Relaxed structures: R-3m RbHoS2(11-20) on Pm-3m SrTiO3(100)

2 cells of RbHoS2(11-20) on 7 of SrTiO3(100), with [2-201] along [012]; the film is strained by +2.8% and −2.1% in the plane and +0.5% along its normal. The learned potential PET-MAD placed the film on the substrate, for up to three pairs of terminations. DFT then relaxed up to 6 Å on each side of the interface, with the rest of the substrate held and the rest of the film rigid, and the same atoms of each slab alone.

The interface (18 Ho, 105 O, 18 Rb, 36 S, 35 Sr and 35 Ti atoms), relaxed in r2SCAN+rVV10:
247
Lattice="3.902 7.804 0 -11.7059 3.902 0 0 0 50.4" pbc="T T F"
O -1.954 1.948 6.948
O -9.758 5.85 6.948
O -5.856 5.85 6.948
O -1.954 5.85 6.948
O 1.948 5.85 6.948
O -5.856 9.752 6.948
O -1.954 9.752 6.948
Sr -11.702 3.904 7.157
Sr -7.8 3.904 7.157
Sr -3.898 3.904 7.157
Sr 0.004 3.904 7.157
Sr -7.8 7.806 7.157
Sr -3.898 7.806 7.157
Sr 0.004 7.806 7.157
Ti -5.852 1.952 8.849
Ti -1.95 1.952 8.849
Ti -9.754 5.854 8.849
Ti -5.852 5.854 8.849
Ti -1.95 5.854 8.849
Ti 1.952 5.854 8.849
Ti -5.852 9.756 8.849
O -3.903 1.949 8.894
O -0.001 1.949 8.894
O -9.756 3.9 8.893
O -5.854 3.9 8.893
O -1.952 3.9 8.893
O 1.95 3.9 8.893
O -7.805 5.851 8.894
O -3.903 5.851 8.894
O -0.001 5.851 8.894
O -5.854 7.802 8.893
O -1.952 7.802 8.893
O 1.95 7.802 8.893
O -7.805 9.753 8.894
O -3.903 9.753 8.894
O -1.952 1.949 10.86
Sr -11.704 3.903 10.902
Sr -7.802 3.903 10.902
Sr -3.9 3.903 10.902
Sr 0.002 3.903 10.902
O -9.756 5.851 10.86
O -5.854 5.851 10.86
O -1.952 5.851 10.86
O 1.95 5.851 10.86
Sr -7.802 7.805 10.902
Sr -3.9 7.805 10.902
Sr 0.002 7.805 10.902
O -5.854 9.753 10.86
O -1.952 9.753 10.86
Ti -5.853 1.951 12.795
O -3.902 1.951 12.795
Ti -1.951 1.951 12.795
O 0 1.951 12.795
O -9.755 3.902 12.795
O -5.853 3.902 12.795
O -1.951 3.902 12.795
O 1.951 3.902 12.795
Ti -9.755 5.853 12.795
O -7.804 5.853 12.795
Ti -5.853 5.853 12.795
O -3.902 5.853 12.795
Ti -1.951 5.853 12.795
O 0 5.853 12.795
Ti 1.951 5.853 12.795
O -5.853 7.804 12.795
O -1.951 7.804 12.795
O 1.951 7.804 12.795
O -7.804 9.755 12.795
Ti -5.853 9.755 12.795
O -3.902 9.755 12.795
Sr 0 0 14.746
O -5.853 1.951 14.746
O -1.951 1.951 14.746
Sr -7.804 3.902 14.746
Sr -3.902 3.902 14.746
Sr 0 3.902 14.746
O -9.755 5.853 14.746
O -5.853 5.853 14.746
O -1.951 5.853 14.746
O 1.951 5.853 14.746
Sr -7.804 7.804 14.746
Sr -3.902 7.804 14.746
Sr 0 7.804 14.746
O -5.853 9.755 14.746
Ti -5.853 1.951 16.697
O -3.902 1.951 16.697
Ti -1.951 1.951 16.697
O 0 1.951 16.697
O -9.755 3.902 16.697
O -5.853 3.902 16.697
O -1.951 3.902 16.697
O 1.951 3.902 16.697
Ti -9.755 5.853 16.697
O -7.804 5.853 16.697
Ti -5.853 5.853 16.697
O -3.902 5.853 16.697
Ti -1.951 5.853 16.697
O 0 5.853 16.697
Ti 1.951 5.853 16.697
O -5.853 7.804 16.697
O -1.951 7.804 16.697
O 1.951 7.804 16.697
O -7.804 9.755 16.697
Ti -5.853 9.755 16.697
O -3.902 9.755 16.697
Sr 0 0 18.648
O -5.853 1.951 18.648
O -1.951 1.951 18.648
Sr -7.804 3.902 18.648
Sr -3.902 3.902 18.648
Sr 0 3.902 18.648
O -9.755 5.853 18.648
O -5.853 5.853 18.648
O -1.951 5.853 18.648
O 1.951 5.853 18.648
Sr -7.804 7.804 18.648
Sr -3.902 7.804 18.648
Sr 0 7.804 18.648
O -5.853 9.755 18.648
O 0.008 1.953 20.495
O -5.87 3.912 20.547
Ti -9.797 5.842 20.532
Ti 1.951 5.85 20.532
Ti -1.977 9.733 20.537
O -7.795 9.768 20.489
Ti -1.975 1.941 20.639
O -3.885 1.978 20.603
O -9.718 3.926 20.576
O -1.935 3.917 20.637
Ti -5.858 5.811 20.634
Ti -1.98 5.842 20.645
O -3.897 5.863 20.579
O -9.742 7.81 20.59
O -5.848 7.799 20.65
O -1.916 7.822 20.594
O 1.941 7.793 20.556
Ti -5.88 9.72 20.641
O -3.895 9.746 20.639
O 0.023 5.848 20.682
O -7.801 5.874 20.706
O -1.804 1.862 22.548
O -5.778 2.047 22.48
Sr -7.896 3.866 22.549
Sr -0.043 3.912 22.531
O -10 5.854 22.524
O 2.203 5.894 22.51
Sr 3.893 7.8 22.461
O -5.725 5.769 22.637
O -2.033 5.901 22.59
Sr -7.766 7.776 22.552
Sr -0.015 7.82 22.584
O -6.025 9.841 22.554
Sr -3.885 3.927 22.652
Sr -3.938 7.683 22.684
Ti -2.046 9.718 24.248
O -3.896 9.78 24.215
O -1.868 3.859 24.272
Ti -9.854 5.843 24.318
O -7.871 5.796 24.33
Ti 1.98 5.843 24.291
O 0.123 5.939 24.279
O -9.703 7.844 24.332
O -5.864 7.844 24.306
O -3.857 1.986 24.353
O -9.969 3.977 24.474
O 2.253 7.798 24.492
O -1.9 7.917 24.504
Ti -2.075 1.959 24.612
Ti -1.837 5.708 24.601
Ti -6.072 5.764 24.602
Ti -5.851 9.63 24.592
O -5.829 3.919 24.672
O -3.706 5.864 24.935
O 0.142 1.992 25.04
O -7.815 9.782 24.97
Ho -11.64 3.913 26.202
S -5.286 10.302 26.849
S -2.328 1.37 26.942
S -1.28 5.123 26.943
S -6.309 6.597 26.958
Rb -9.481 7.739 27.03
Rb -5.541 1.87 27.126
Ho -3.804 5.871 27.166
S 0.726 1.736 28.792
Rb -7.771 4.645 28.832
S -8.288 9.997 28.79
Ho -1.66 3.033 28.896
Rb 0.243 6.959 28.902
Ho -5.886 8.713 28.888
S -4.274 4.036 28.988
S -3.282 7.7 28.978
Ho -11.588 3.918 30.828
S -2.36 1.253 30.876
S -1.231 4.768 30.946
S -6.339 6.958 30.928
Rb -9.625 7.805 30.897
S -5.211 10.476 30.88
Rb -5.735 1.964 30.981
Ho -3.788 5.867 30.971
S 0.706 1.758 32.929
Ho -1.833 2.936 32.929
S -4.378 4.118 32.929
Rb -7.689 4.89 32.929
Rb 0.115 6.841 32.929
S -3.196 7.611 32.929
Ho -5.735 8.789 32.929
S -8.28 9.971 32.929
S -2.427 1.192 34.951
Rb -5.738 1.964 34.951
Ho -11.588 3.911 34.95
S -1.245 4.685 34.951
Ho -3.784 5.862 34.95
S -6.329 7.045 34.951
Rb -9.64 7.816 34.951
S -5.147 10.538 34.951
S 0.706 1.758 36.973
Ho -1.833 2.936 36.972
S -4.378 4.118 36.973
Rb -7.689 4.89 36.972
Rb 0.115 6.841 36.972
S -3.196 7.611 36.973
Ho -5.735 8.789 36.972
S -8.28 9.971 36.973
S -2.389 1.174 39.029
Rb -5.733 1.96 38.971
Ho -11.589 3.913 38.955
S -1.282 4.701 39.028
Ho -3.785 5.864 38.955
S -6.291 7.027 39.029
Rb -9.635 7.813 38.971
S -5.184 10.554 39.028
S 0.744 1.877 41.01
S -4.414 4 41.015
S -3.158 7.73 41.01
S -8.316 9.853 41.015
Rb -7.687 4.889 41.145
Rb 0.117 6.84 41.145
Ho -1.833 2.938 41.195
Ho -5.735 8.791 41.195
Ho -11.586 3.913 42.707
Ho -3.782 5.864 42.707
S -2.232 1.057 43.132
S -1.429 4.818 43.134
S -6.135 6.91 43.132
S -5.331 10.671 43.134
Rb -5.74 1.96 43.404
Rb -9.642 7.812 43.404

The strained slab of R-3m RbHoS2(11-20) alone (18 Ho, 18 Rb and 36 S atoms), relaxed in r2SCAN+rVV10:
72
Lattice="3.902 7.804 0 -11.7059 3.902 0 0 0 30.24" pbc="T T F"
Rb -5.722 1.955 6.685
Rb -9.637 7.816 6.685
S -2.212 1.062 6.988
S -1.443 4.814 6.988
S -6.112 6.917 6.988
S -5.346 10.668 6.988
Ho -11.583 3.914 7.43
Ho -3.779 5.865 7.43
Ho -1.828 2.938 8.902
Ho -5.729 8.792 8.901
Rb -7.681 4.891 8.954
Rb 0.124 6.839 8.957
S 0.741 1.865 9.099
S -4.397 4.012 9.098
S -3.16 7.718 9.099
S -8.299 9.865 9.098
S -2.374 1.184 11.062
Rb -5.729 1.962 11.12
Ho -11.583 3.913 11.148
S -1.283 4.692 11.063
Ho -3.779 5.864 11.147
S -6.275 7.038 11.062
Rb -9.629 7.814 11.12
S -5.185 10.546 11.063
S 0.712 1.759 13.101
Ho -1.827 2.937 13.1
S -4.372 4.119 13.101
Rb -7.683 4.891 13.101
Rb 0.121 6.842 13.101
S -3.19 7.612 13.101
Ho -5.729 8.79 13.1
S -8.274 9.972 13.101
S -2.421 1.193 15.122
Rb -5.732 1.964 15.122
Ho -11.582 3.912 15.122
S -1.239 4.686 15.122
Ho -3.778 5.863 15.122
S -6.323 7.046 15.122
Rb -9.634 7.817 15.122
S -5.141 10.539 15.122
S 0.712 1.759 17.144
Ho -1.827 2.937 17.143
S -4.372 4.119 17.144
Rb -7.683 4.891 17.144
Rb 0.121 6.842 17.144
S -3.19 7.612 17.144
Ho -5.729 8.79 17.143
S -8.274 9.972 17.144
Rb -5.727 1.961 19.143
Ho -11.583 3.914 19.126
Ho -3.779 5.864 19.126
Rb -9.629 7.814 19.143
S -2.383 1.175 19.2
S -1.276 4.702 19.2
S -6.285 7.028 19.2
S -5.178 10.555 19.2
S 0.75 1.878 21.182
S -4.408 4.001 21.186
S -3.152 7.731 21.182
S -8.31 9.854 21.186
Rb -7.681 4.89 21.316
Rb 0.123 6.841 21.316
Ho -1.827 2.939 21.366
Ho -5.729 8.792 21.366
Ho -11.58 3.914 22.878
Ho -3.776 5.865 22.878
S -2.226 1.058 23.303
S -1.422 4.819 23.305
S -6.128 6.911 23.303
S -5.324 10.672 23.305
Rb -5.734 1.96 23.575
Rb -9.636 7.813 23.575

The interface (18 Ho, 105 O, 18 Rb, 36 S, 35 Sr and 35 Ti atoms), relaxed in r2SCAN+rVV10:
247
Lattice="3.902 7.804 0 -11.7059 3.902 0 0 0 50.4" pbc="T T F"
O -3.856 1.979 6.874
O 0.046 1.979 6.874
O -9.717 3.936 6.868
O -5.815 3.936 6.868
O -1.913 3.936 6.868
O -7.758 5.881 6.874
O -3.856 5.881 6.874
O 0.046 5.881 6.874
O -9.717 7.838 6.868
O -5.815 7.838 6.868
O -1.913 7.838 6.868
O 1.989 7.838 6.868
O -7.758 9.783 6.874
O -3.856 9.783 6.874
Ti -2.012 1.905 6.962
Ti -9.816 5.807 6.962
Ti -5.914 5.807 6.962
Ti -2.012 5.807 6.962
Ti 1.89 5.807 6.962
Ti -5.914 9.709 6.962
Ti -2.012 9.709 6.962
Sr -7.839 3.886 8.702
Sr -3.937 3.886 8.702
Sr -0.035 3.886 8.702
Sr -7.839 7.788 8.702
Sr -3.937 7.788 8.702
Sr -0.035 7.788 8.702
Sr 3.867 7.788 8.702
O -5.834 1.957 8.802
O -1.932 1.957 8.802
O -9.736 5.859 8.802
O -5.834 5.859 8.802
O -1.932 5.859 8.802
O 1.969 5.859 8.802
O -5.834 9.761 8.802
Ti -1.994 1.948 10.77
O -3.88 1.952 10.752
O 0.022 1.952 10.752
O -9.727 3.902 10.753
O -5.825 3.902 10.753
O -1.923 3.902 10.753
Ti -9.798 5.85 10.77
Ti -5.896 5.85 10.77
Ti -1.994 5.85 10.77
Ti 1.908 5.85 10.77
O -7.782 5.854 10.752
O -3.88 5.854 10.752
O 0.022 5.854 10.752
O -9.727 7.804 10.753
O -5.825 7.804 10.753
O -1.923 7.804 10.753
O 1.979 7.804 10.753
O -7.782 9.755 10.752
Ti -5.896 9.752 10.77
O -3.88 9.755 10.752
Ti -1.994 9.752 10.77
Sr 0 0 12.692
O -5.853 1.951 12.692
O -1.951 1.951 12.692
Sr -7.804 3.902 12.692
Sr -3.902 3.902 12.692
Sr 0 3.902 12.692
O -9.755 5.853 12.692
O -5.853 5.853 12.692
O -1.951 5.853 12.692
O 1.951 5.853 12.692
Sr -7.804 7.804 12.692
Sr -3.902 7.804 12.692
Sr 0 7.804 12.692
O -5.853 9.755 12.692
Ti -5.853 1.951 14.643
O -3.902 1.951 14.643
Ti -1.951 1.951 14.643
O 0 1.951 14.643
O -9.755 3.902 14.643
O -5.853 3.902 14.643
O -1.951 3.902 14.643
O 1.951 3.902 14.643
Ti -9.755 5.853 14.643
O -7.804 5.853 14.643
Ti -5.853 5.853 14.643
O -3.902 5.853 14.643
Ti -1.951 5.853 14.643
O 0 5.853 14.643
Ti 1.951 5.853 14.643
O -5.853 7.804 14.643
O -1.951 7.804 14.643
O 1.951 7.804 14.643
O -7.804 9.755 14.643
Ti -5.853 9.755 14.643
O -3.902 9.755 14.643
Sr 0 0 16.594
O -5.853 1.951 16.594
O -1.951 1.951 16.594
Sr -7.804 3.902 16.594
Sr -3.902 3.902 16.594
Sr 0 3.902 16.594
O -9.755 5.853 16.594
O -5.853 5.853 16.594
O -1.951 5.853 16.594
O 1.951 5.853 16.594
Sr -7.804 7.804 16.594
Sr -3.902 7.804 16.594
Sr 0 7.804 16.594
O -5.853 9.755 16.594
Ti -5.853 1.951 18.545
O -3.902 1.951 18.545
Ti -1.951 1.951 18.545
O 0 1.951 18.545
O -9.755 3.902 18.545
O -5.853 3.902 18.545
O -1.951 3.902 18.545
O 1.951 3.902 18.545
Ti -9.755 5.853 18.545
O -7.804 5.853 18.545
Ti -5.853 5.853 18.545
O -3.902 5.853 18.545
Ti -1.951 5.853 18.545
O 0 5.853 18.545
Ti 1.951 5.853 18.545
O -5.853 7.804 18.545
O -1.951 7.804 18.545
O 1.951 7.804 18.545
O -7.804 9.755 18.545
Ti -5.853 9.755 18.545
O -3.902 9.755 18.545
O 1.95 5.853 20.447
Sr -7.836 7.762 20.445
Sr 0.031 7.846 20.445
Sr -0.029 0.065 20.468
O -1.893 1.993 20.461
Sr 0.029 3.837 20.468
Sr -7.756 3.939 20.467
Sr -3.951 3.864 20.468
O -9.814 5.81 20.461
O -5.757 5.889 20.49
O -2.049 5.867 20.545
Sr -3.903 7.804 20.485
O -5.754 9.743 20.545
O -2.047 9.718 20.491
O -3.907 1.932 22.234
O -7.8 5.871 22.232
Ti -1.973 5.836 22.381
O -0.037 5.839 22.404
Ti 1.95 5.853 22.43
O -9.738 7.799 22.366
O 1.933 7.808 22.367
O -7.768 9.769 22.402
Ti -5.833 9.771 22.381
Ti -1.988 1.961 22.528
O 0 1.95 22.534
O -9.719 3.872 22.515
O -5.854 3.901 22.472
O -1.986 3.931 22.512
Ti -9.719 5.843 22.528
Ti -5.9 5.867 22.572
O -1.959 7.749 22.585
O -5.845 7.858 22.581
Ti -1.906 9.739 22.575
O -3.884 5.87 22.714
O -3.92 9.736 22.717
Sr 0.042 7.66 24.154
Sr -7.844 7.947 24.151
Sr -7.793 3.867 24.299
Sr -3.912 3.934 24.297
Sr 0.103 3.904 24.255
O 1.95 5.851 24.264
Sr 3.797 7.803 24.256
O -5.502 1.946 24.372
O -2.201 1.922 24.353
O -9.503 5.882 24.354
O -6.205 5.861 24.369
Sr -3.909 7.799 24.54
O -1.64 5.682 24.947
O -6.171 9.918 24.943
Rb -3.995 1.343 27
S -4.338 5.893 26.964
Rb -7.761 6.449 26.994
S -3.485 9.692 26.967
S 0.592 3.81 27.085
Ho -1.76 5.141 27.056
S 3.288 7.871 27.084
Ho -6.062 10.448 27.056
Ho -0.014 1.938 28.891
S -2.492 3.206 28.928
S -9.239 4.576 28.929
Ho -3.915 7.791 28.905
Rb -5.868 3.895 28.993
Rb 1.939 5.842 29.034
S -1.314 6.84 28.98
S -6.513 8.744 28.975
S 0.545 3.693 31.011
Ho -1.937 4.875 31.006
S -4.452 6.038 30.975
Rb -7.864 6.758 31.018
S 3.331 7.988 31.011
Rb 0.035 8.828 31.018
S -3.377 9.546 30.975
Ho -5.892 10.707 31.006
Ho -0.011 1.937 33
S -2.556 3.12 33.001
Rb -5.867 3.891 33.001
S -9.178 4.662 33.001
Rb 1.937 5.842 33.001
S -1.374 6.613 33.001
Ho -3.913 7.79 33
S -6.458 8.973 33.001
S 0.577 3.686 35.023
Ho -1.962 4.863 35.022
S -4.507 6.046 35.023
Rb -7.818 6.818 35.022
S 3.297 7.997 35.023
Rb -0.014 8.769 35.022
S -3.325 9.539 35.023
Ho -5.864 10.716 35.022
Ho -0.011 1.937 37.044
S -2.556 3.12 37.044
Rb -5.867 3.891 37.044
S -9.178 4.662 37.044
Rb 1.937 5.842 37.044
S -1.374 6.613 37.044
Ho -3.913 7.79 37.044
S -6.458 8.973 37.044
Ho -1.963 4.865 39.027
Rb -7.813 6.814 39.043
Rb -0.009 8.765 39.043
Ho -5.865 10.718 39.027
S 0.541 3.702 39.1
S -4.469 6.028 39.1
S 3.335 7.979 39.1
S -3.362 9.555 39.1
S -2.592 3.001 41.086
S -9.14 4.78 41.082
S -1.336 6.731 41.082
S -6.494 8.854 41.086
Rb -5.865 3.89 41.216
Rb 1.939 5.841 41.216
Ho -0.011 1.94 41.267
Ho -3.913 7.793 41.267
Ho -1.96 4.865 42.778
Ho -5.862 10.718 42.778
S 0.394 3.819 43.205
S -4.312 5.911 43.203
S 3.491 7.862 43.203
S -3.508 9.672 43.205
Rb -7.82 6.814 43.475
Rb -0.016 8.765 43.475
